Relaxed structures: amorphous Si69La12Ca10Li9 oxide

A learned potential made each cell by melting and quenching, and DFT then relaxed it at 0 K.

A cell of the glass, with its volume free (Ca4La5Li3O65Si26), relaxed in r2SCAN+rVV10:
103
Lattice="11.4373 0 0 0 11.4373 0 0 0 11.4373" pbc="T T T"
O 5.337 0.46 0
Si 4.819 2.014 0.024
O 8.302 8.46 0.12
O 1.711 10.348 0.146
O 10.149 6.737 0.233
Si 6.872 9.101 0.524
Si 7.537 2.637 0.691
O 0.816 5.356 0.832
O 9.424 11.176 0.898
O 8.374 3.935 0.999
O 5.917 7.876 0.98
La 1.676 1.017 1.079
La 7.964 6.113 1.096
La 10.214 8.97 1.133
Si 1.948 4.24 1.155
O 3.369 4.956 1.279
O 4.047 2.067 1.419
O 6.969 10.163 1.71
O 7.126 1.681 1.904
O 1.6 3.173 2.326
O 5.977 5.604 2.363
Li 8.341 0.018 2.496
La 5.54 0.184 2.814
O 0.166 0.412 2.787
Ca 4.618 3.909 2.825
O 9.193 7.537 2.792
O 4.078 9.352 2.756
O 2.913 0.212 3.247
La 5.198 7.365 3.42
O 1.37 9.524 3.354
Si 2.909 10.056 3.596
O 10.232 9.683 3.697
Si 0.179 10.578 3.759
Si 9.659 8.144 4.202
Ca 1.566 1.918 4.331
O 5.245 1.912 4.322
O 3.479 5.84 4.292
O 7.449 11.044 4.348
O 10.953 7.45 4.886
O 8.433 8.21 5.235
O 3.291 9.787 5.174
O 3.496 3.449 5.281
O 0.527 11.157 5.264
O 6.004 4.114 5.496
Si 5.005 2.816 5.579
Si 3.165 5.051 5.637
O 5.731 8.829 5.593
O 6.596 6.652 5.768
Si 7.935 11.103 5.863
O 9.531 11.361 6.055
O 0.751 2.437 6.212
Si 4.477 9.649 6.242
Si 7.203 8.223 6.334
Si 0.11 7.733 6.403
Si 5.923 5.392 6.486
Si 10.962 10.818 6.511
O 7.245 0.939 6.639
O 1.829 4.871 6.569
O 1.641 7.517 6.65
O 4.883 11.133 6.717
O 4.295 5.563 6.775
O 10.965 9.237 6.753
O 7.571 9.818 6.894
O 5.052 2.24 7.105
Si 0.988 3.571 7.252
Si 5.828 0.829 7.371
O 10.619 6.812 7.387
O 4.062 8.797 7.543
O 11.045 4.227 7.842
O 11.389 0.032 7.949
O 6.65 5.081 7.903
O 7.444 7.608 7.958
Ca 2.62 6.427 8.325
O 1.912 3.148 8.549
Si 10.566 5.636 8.458
Si 7.507 6.181 8.825
O 6.09 0.539 8.938
Li 7.911 9.545 8.899
O 9.038 5.629 8.995
Si 3.661 8.976 9.097
O 2.028 9.036 9.16
Si 10.771 11.113 9.375
Li 5.721 4.255 9.533
O 0.271 5.936 9.645
O 4.118 10.415 9.65
O 9.126 11.087 9.576
O 3.701 4.754 9.72
Si 2.831 3.412 9.843
O 4.023 7.62 9.815
O 11.179 9.666 10.018
O 3.871 2.16 10.136
Si 5.53 11.019 10.104
O 6.768 6.021 10.241
O 10.958 0.863 10.521
O 6.516 9.8 10.459
Si 1.245 9.238 10.55
O 8.327 1.798 10.943
Si 9.333 0.575 10.996
O 1.877 3.295 11.192
Si 0.179 6.385 11.229
O 6.074 3.061 11.319
O 1.014 7.822 11.34
Ca 4.685 6.243 11.376

A cell of the glass, with its volume free (Ca4La4Li4O64Si26), relaxed in r2SCAN+rVV10:
102
Lattice="11.3632 0 0 0 11.3632 0 0 0 11.3632" pbc="T T T"
O 5.415 1.885 0.246
Ca 2.018 10.357 0.189
O 10.716 0.441 0.309
Si 8.857 5.229 0.36
O 10.427 5.793 0.424
Si 11.096 7.287 0.362
O 5.487 8.522 0.402
Ca 7.816 8.513 0.363
O 7.889 6.443 0.622
O 5.649 4.438 0.9
O 10.11 8.464 1.054
Si 5.016 9.96 1.128
O 8.746 3.917 1.326
O 1.025 7.236 1.276
Si 5.437 2.931 1.461
O 2.25 4.695 1.816
Si 10.402 0.749 1.874
O 3.624 9.812 1.876
La 3.156 7.34 2.005
Li 0.485 5.502 2.07
O 6.273 10.355 2.127
O 8.952 1.373 2.151
O 4.05 2.829 2.301
O 0.152 1.836 2.411
O 6.662 2.574 2.439
Si 8.253 2.836 2.393
Si 10.006 9.122 2.55
O 10.571 10.65 2.555
O 8.387 9.115 2.728
Si 3.031 3.911 2.982
O 10.694 4.926 3.235
Si 7.013 9.676 3.43
O 10.773 8.289 3.645
O 2.101 8.048 3.806
O 6.05 8.432 3.849
Si 0.663 2.184 3.942
O 2.025 3.036 3.912
O 8.591 3.304 3.915
O 3.865 5.005 3.875
O 6.43 5.793 4.185
Si 9.913 4.205 4.354
O 0.906 0.746 4.611
Si 0.747 8.26 4.59
O 7.444 10.625 4.662
O 10.946 2.961 4.925
Si 5.097 5.164 4.976
Si 6.321 7.249 4.982
Li 7.128 2.89 5.493
O 0.729 9.634 5.46
O 9.926 11.227 5.459
O 9.303 5.094 5.566
O 0.473 7.014 5.572
O 4.893 6.681 5.735
Si 0.191 11.12 5.709
O 5.391 3.86 5.827
Si 8.356 11.225 5.894
O 7.362 7.767 6.027
O 7.748 1.256 6.397
O 0.615 0.358 7.129
Si 0.42 6.585 7.097
O 1.085 5.098 7.203
Si 9.28 5.193 7.176
O 8.277 10.282 7.28
La 0.155 2.628 7.475
O 10.258 6.412 7.618
Li 4.022 7.091 7.562
O 9.615 3.744 7.746
O 7.839 5.596 7.88
Ca 4.611 3.334 7.989
O 3.61 5.392 8.001
O 1.272 7.635 8.015
O 10.556 9.116 8.093
Ca 7.037 7.777 8.162
O 2.271 3.133 8.325
Si 2.205 4.798 8.419
Li 1.785 0.044 8.528
O 6.867 3.221 8.562
Si 9.268 9.931 8.568
La 7.259 1.043 8.828
Si 0.502 8.695 9.008
O 9.773 0.018 9.128
O 4.91 1.166 9.098
Si 7.45 4.588 9.146
O 5 8.014 9.07
O 1.281 9.984 9.488
O 8.261 9.19 9.581
O 11.288 2.107 9.809
O 1.484 5.111 9.822
O 6.155 5.364 9.766
O 8.641 4.615 10.22
O 11.247 7.834 10.235
Si 10.087 1.155 10.307
O 4.011 3.817 10.34
O 8.613 1.706 10.539
Si 4.416 7.9 10.545
Si 4.448 0.996 10.635
Si 5.006 4.959 10.85
O 2.852 1.077 10.894
La 1.79 3.296 11.046
O 3.016 8.487 10.996
O 4.952 10.872 11.147
O 4.288 6.367 11.174

A cell of the glass, with its volume free (Ca3La5Li3O64Si26), relaxed in r2SCAN+rVV10:
101
Lattice="11.238 0 0 0 11.238 0 0 0 11.238" pbc="T T T"
Ca 4.333 0.267 0.161
O 7.246 5.789 0.234
O 1.122 10.619 0.236
Si 6.995 9.316 0.287
O 1.23 7.701 0.514
O 3.313 9.358 0.548
Si 0.05 0.575 0.679
O 0.529 2.156 0.808
Si 0.368 6.329 0.908
Si 1.78 9.194 0.938
O 7.359 3.299 1.145
O 1.196 4.781 1.081
O 5.952 10.267 1.052
O 7.501 8.215 1.409
O 3.979 2.041 1.585
Si 7.277 6.632 1.613
Si 0.422 3.483 1.774
O 10.109 3.88 2.029
O 10.829 0.087 2.173
O 8.509 6.059 2.518
O 5.898 6.541 2.456
O 0.14 6.596 2.509
O 1.414 9.41 2.523
Si 7.225 2.841 2.67
O 7.624 1.312 2.931
Ca 5.594 9.059 2.97
Si 4.491 2.027 3.11
O 1.17 3.198 3.146
Si 9.28 4.776 3.114
O 5.698 3.173 3.171
Si 0.734 10.724 3.191
O 1.841 0.635 3.38
O 5.229 0.636 3.623
O 8.076 3.822 3.664
Si 6.832 0.448 4.106
Si 0.023 6.436 4.106
Si 1.812 2.094 4.155
O 3.395 2.464 4.223
O 7.194 10.156 4.165
O 10.233 5.201 4.336
La 5.984 5.469 4.529
O 0.143 10.345 4.647
O 10.583 7.808 4.661
O 1.409 6.098 4.839
O 5.522 8.198 5.08
Li 7.379 8.591 5.359
O 7.098 1.298 5.495
O 0.949 2.019 5.473
O 3.957 5.507 5.591
Si 10.977 9.07 5.555
O 7.725 6.443 5.671
O 3.048 7.934 5.701
Si 2.64 6.382 5.85
O 5.638 3.505 6.007
Si 4.479 8.494 6.28
O 9.762 9.707 6.45
Si 6.217 2.135 6.588
O 4.125 10.085 6.566
O 0.834 8.641 6.651
La 11.176 1.065 7.21
Si 8.242 6.428 7.197
O 5.265 1.047 7.302
O 2.226 5.994 7.39
O 9.713 5.883 7.5
O 2.744 1.041 7.602
O 8.13 8.122 7.617
Si 4.074 0.031 7.675
O 4.909 7.756 7.66
O 7.005 2.733 7.895
La 5.045 5.018 7.891
Si 9.308 9.162 7.945
O 7.132 5.864 8.227
O 9.56 2.391 8.329
Si 0.793 8.921 8.262
O 0.928 2.672 8.521
O 0.908 10.485 8.511
Si 2.477 2.256 8.694
O 3.461 3.525 8.657
Li 6.609 7.699 8.673
O 10.53 8.431 8.72
O 8.975 10.562 8.684
Si 8.12 2.47 9
Si 2.293 6.369 8.973
O 1.922 8.002 9.002
La 10.501 4.668 9.219
O 4.07 10.68 9.18
O 3.748 6.203 9.675
O 1.372 5.371 9.791
Ca 4.24 8.496 9.824
Li 2.13 11.074 9.756
O 7.745 1.184 9.941
O 8.182 3.776 10.007
O 2.749 1.686 10.213
O 6.405 8.605 10.232
Si 8.815 11.224 10.174
O 5.565 3.989 10.499
O 10.198 0.622 10.732
La 3.327 3.898 11.051
Si 7.028 4.238 11.086
O 10.375 6.013 11.211
O 8.377 10.124 11.218

A cell of the glass, with its volume free (Ca4La4Li4O64Si26), relaxed in r2SCAN+rVV10:
102
Lattice="10.9966 0 0 0 10.9966 0 0 0 10.9966" pbc="T T T"
Si 9.997 10.825 0.004
Si 8.337 6.574 0.112
O 9.447 5.391 0.275
O 9.66 1.428 0.414
O 4.445 4.315 0.692
Si 4.129 5.904 0.709
O 1.616 8.099 0.867
O 3.457 1.587 0.988
O 3.845 9.781 1.08
O 9.245 9.926 1.116
Si 1.325 6.59 1.274
Ca 2.31 3.444 1.38
Li 6.107 3.409 1.353
La 6.961 9.509 1.398
O 5.27 6.791 1.52
O 7.999 7.254 1.485
Si 4.052 0.267 1.732
Si 10.319 2.118 1.716
O 0.058 3.528 1.681
O 2.764 5.86 1.76
Li 9.926 8.277 2.019
O 5.626 0.404 2.052
O 0.438 0.98 2.108
Li 2.622 8.986 2.205
O 0.174 6.548 2.364
O 9.155 2.402 2.915
O 2.904 0.018 2.995
Si 5.35 7.215 3.074
Si 1.522 0.799 3.279
Ca 10.036 4.973 3.261
O 3.853 7.836 3.383
O 6.746 3.405 3.499
O 6.46 8.277 3.459
O 1.968 2.341 3.583
O 5.285 5.745 3.869
O 1.583 8.794 3.941
O 9.865 8.984 3.883
Si 8.009 2.441 4.027
O 7.909 5.698 4.045
Li 3.355 5.495 4.134
Si 6.589 4.87 4.309
O 0.637 0.087 4.441
O 7.589 0.964 4.52
Si 0.217 9.516 4.521
Si 2.928 8.235 4.632
Si 1.959 3.064 5.037
O 0.611 4.006 4.996
O 3.259 3.961 5.15
O 2.518 6.84 5.34
La 8.372 7.694 5.29
O 8.49 3.214 5.423
O 10.112 6.004 5.586
O 3.696 9.22 5.638
O 6.335 4.527 5.916
O 5.841 10.643 5.854
Si 7.064 0.652 6.03
O 1.863 1.868 6.131
O 0.151 9.155 6.108
Si 0.012 4.899 6.277
O 6.035 7.928 6.252
Si 5.166 9.26 6.353
O 6.584 2.084 6.724
Si 7.42 3.513 6.657
O 8.251 0.002 6.952
Si 2.435 6.568 6.965
O 1.321 5.413 7.125
Ca 4.167 3.805 7.161
O 10.322 3.774 7.207
O 3.844 6.061 7.453
Si 0.938 9.21 7.495
O 8.603 7.673 7.575
O 2.07 8.022 7.64
Si 1.892 1.301 7.672
O 1.786 10.602 7.737
O 4.918 9.438 7.968
O 7.77 4.184 8.089
O 0.462 1.646 8.33
O 3.134 2.052 8.345
Si 8.305 0.477 8.55
O 8.915 1.977 8.492
Si 10.332 2.772 8.463
O 10.875 8.756 8.625
La 5.586 6.995 8.693
Si 9.677 7.621 8.744
O 6.716 0.391 8.942
O 5.396 4.371 8.895
O 10.42 6.158 8.926
Si 5.574 10.252 9.278
Si 6.87 4.227 9.535
O 9.151 10.612 9.574
O 10.696 3.654 9.761
O 4.342 0.052 9.852
Ca 4.651 2.254 10.136
O 6.177 9.024 10.129
Si 10.671 5.193 10.219
O 7.184 5.768 10.174
O 8.922 7.775 10.171
O 3.925 6.728 10.34
La 2.463 9.499 10.27
O 6.904 3.083 10.62
O 0.557 10.592 10.71
O 1.057 5.591 10.957

A cell of the glass, with its volume free (Ca4La5Li3O65Si26), relaxed in r2SCAN+rVV10:
103
Lattice="11.3209 0 0 0 11.3209 0 0 0 11.3209" pbc="T T T"
O 5.748 0.012 0.111
O 7.803 4.508 0.119
Si 11.143 7.282 0.063
Si 7.539 8.239 0.215
Si 3.923 5.257 0.348
O 9.915 6.243 0.308
O 5.202 4.282 0.462
O 10.772 1.605 0.598
O 3.635 9.853 0.68
Li 4.557 8.1 0.815
O 11.283 8.179 1.411
O 1.375 11.214 1.47
Li 9.584 9.204 1.694
O 3.05 2.29 1.774
O 7.952 7.96 1.793
O 3.417 5.361 1.892
Si 2.646 10.342 1.889
O 9.199 10.864 2.373
O 2.257 8.915 2.575
Si 0.909 8.034 2.727
La 10.979 0.96 2.818
O 1.362 6.512 2.989
O 3.528 11.221 2.954
Si 3.334 1.568 3.171
Si 2.681 5.62 3.262
O 5.961 7.565 3.345
Si 7.585 7.952 3.4
Si 8.238 11.003 3.662
O 7.025 0.694 3.788
O 11.238 8.57 3.859
O 1.841 1.685 3.963
O 11.066 3.168 4.043
O 7.576 9.517 3.999
O 4.465 1.911 4.226
O 2.207 4.356 4.159
O 3.706 6.358 4.301
O 8.56 7.144 4.329
Si 1.248 3.095 4.567
O 7.184 4.707 4.605
Si 4.977 7.34 4.605
O 9.443 0.27 4.7
Ca 5.173 10.989 4.675
Ca 6.496 2.589 5.027
O 4.31 8.777 4.98
Ca 9.478 4.946 5.152
Si 0.101 8.098 5.439
O 1.748 8.357 5.61
O 0.01 6.498 5.701
O 8.671 2.612 5.84
O 5.79 6.742 5.86
Si 6.813 5.411 5.989
Si 9.28 1.186 6.083
Si 3.12 9.077 6.143
O 1.434 3.021 6.191
O 3.143 10.661 6.243
O 10.514 9.045 6.293
Ca 8.464 8.149 6.64
O 5.867 0.587 6.673
O 10.826 1.159 6.702
O 5.931 4.229 6.753
O 8.069 5.922 6.832
La 2.241 6.018 6.754
O 8.463 0.13 7.039
Si 0.506 2.293 7.355
O 3.454 8.112 7.383
O 6.624 9.438 7.371
Li 10.18 10.401 7.45
Si 6.935 11.016 7.535
O 10.887 3.57 7.79
La 3.743 0.807 7.993
O 4.188 5.664 8.051
Si 5.074 4.322 8.152
O 4.267 2.97 8.347
O 1.427 1.7 8.517
O 9.114 9.249 8.549
O 1.366 5.697 8.721
La 5.233 7.787 8.935
O 6.834 0.243 9.076
Si 10.337 3.704 9.298
O 6.168 4.662 9.354
O 9.347 4.97 9.412
O 4.431 9.93 9.395
O 9.693 2.264 9.659
Si 9.784 9.467 9.934
O 10.401 10.999 10.097
Si 1.419 5.179 10.198
O 10.967 8.344 10.194
O 0.286 3.966 10.34
O 3.44 0.661 10.413
O 7.751 6.956 10.488
Si 6.851 0.819 10.578
O 6.462 2.371 10.55
Si 8.696 5.656 10.73
Si 9.794 1.056 10.761
Si 6.412 3.937 10.786
O 2.735 4.422 10.829
Si 4.38 10.706 10.799
O 4.188 6.667 10.993
La 1.828 1.974 11.194
O 1.144 6.385 11.247
O 6.063 8.673 11.236
O 8.779 9.26 11.218
O 8.303 0.73 11.266

A cell of the glass, with its volume free (Ca4La4Li4O64Si26), relaxed in r2SCAN+rVV10:
102
Lattice="11.1527 0 0 0 11.1527 0 0 0 11.1527" pbc="T T T"
Si 10.097 5.24 0.338
Li 7.236 6.235 0.268
O 10.682 6.733 0.292
O 6.028 2.379 0.637
O 0.103 4.197 0.598
O 10.416 9.278 0.556
O 2.491 6.513 0.719
O 9.046 0.297 0.853
O 5.939 5.021 0.937
O 2.771 2.83 0.997
Ca 2.965 0.494 1.113
O 8.835 5.255 1.398
O 5.356 7.992 1.459
Si 9.533 10.064 1.63
Li 11.079 2.768 1.781
O 0.834 1.117 1.885
Ca 7.597 1.77 2.192
O 8.242 9.315 2.238
O 4.649 10.485 2.432
Si 3.102 2.982 2.549
Si 5.749 4.786 2.557
O 9.468 3.046 2.748
O 4.298 4.077 2.659
Si 5.009 8.963 2.704
Ca 3.12 6.158 2.806
Si 8.717 4.447 2.879
O 10.348 10.497 2.948
O 7.102 3.973 2.957
Si 0.496 0.286 3.174
O 3.381 1.584 3.22
O 1.92 3.905 3.335
O 3.571 8.343 3.334
O 5.487 6.103 3.404
O 1.744 10.368 3.405
O 7.248 0.116 3.747
O 6.224 8.797 3.781
Si 7.651 9.697 3.77
O 8.937 5.479 4.073
Si 2.386 9.124 4.16
O 0.185 1.137 4.536
O 1.309 7.948 4.452
La 5.005 0.58 4.639
Ca 7.117 6.634 4.839
O 5.416 2.83 4.852
Si 1.662 4.036 4.934
O 8.541 9.053 4.93
O 0.119 3.69 5.319
O 1.921 5.614 5.268
Li 9.999 5.181 5.511
O 3.097 9.648 5.533
Si 10.72 2.164 5.602
O 9.108 2.414 5.669
O 2.581 3.011 5.735
Si 1.156 6.99 5.79
Si 5.847 3.457 6.242
O 10.807 6.772 6.241
O 5.771 10.179 6.165
O 6.503 4.915 6.411
O 7.075 7.692 6.84
O 6.727 2.199 6.92
O 2.075 7.713 6.924
Si 8.307 2.045 7.047
Si 3.193 8.883 6.99
O 0.01 1.659 7.099
La 9.392 8.563 7.117
Si 6.109 8.955 7.099
Si 3.065 2.888 7.299
O 4.536 3.632 7.273
O 4.624 8.158 7.32
O 8.855 0.537 7.402
O 3.337 1.296 7.505
O 11.075 10.193 7.695
Si 10.427 0.462 7.945
O 2.947 9.973 8.132
O 8.802 3.099 8.207
O 2.082 3.593 8.302
La 5.188 5.802 8.473
O 6.81 9.566 8.453
Si 3.459 0.27 8.774
O 5.043 0.262 9.135
O 3.014 6.44 9.339
O 9.829 8.171 9.345
Li 1.287 10.066 9.252
O 10.289 0.701 9.574
Si 6.381 10.644 9.578
Si 8.505 3.688 9.679
O 7.615 0.489 9.821
O 6.957 4.15 9.864
O 2.488 0.448 10.01
O 9.408 4.983 10.004
O 4.494 4.096 10.113
O 6.027 7.18 10.196
O 1.223 8.325 10.256
Si 8.991 0.948 10.515
La 2.15 4.291 10.473
Si 2.614 7.439 10.55
Si 10.765 8.11 10.617
O 3.757 8.62 10.67
O 8.852 2.542 10.794
O 6.095 9.795 10.922
Si 5.772 3.732 11.017
Si 5.335 8.359 11.032
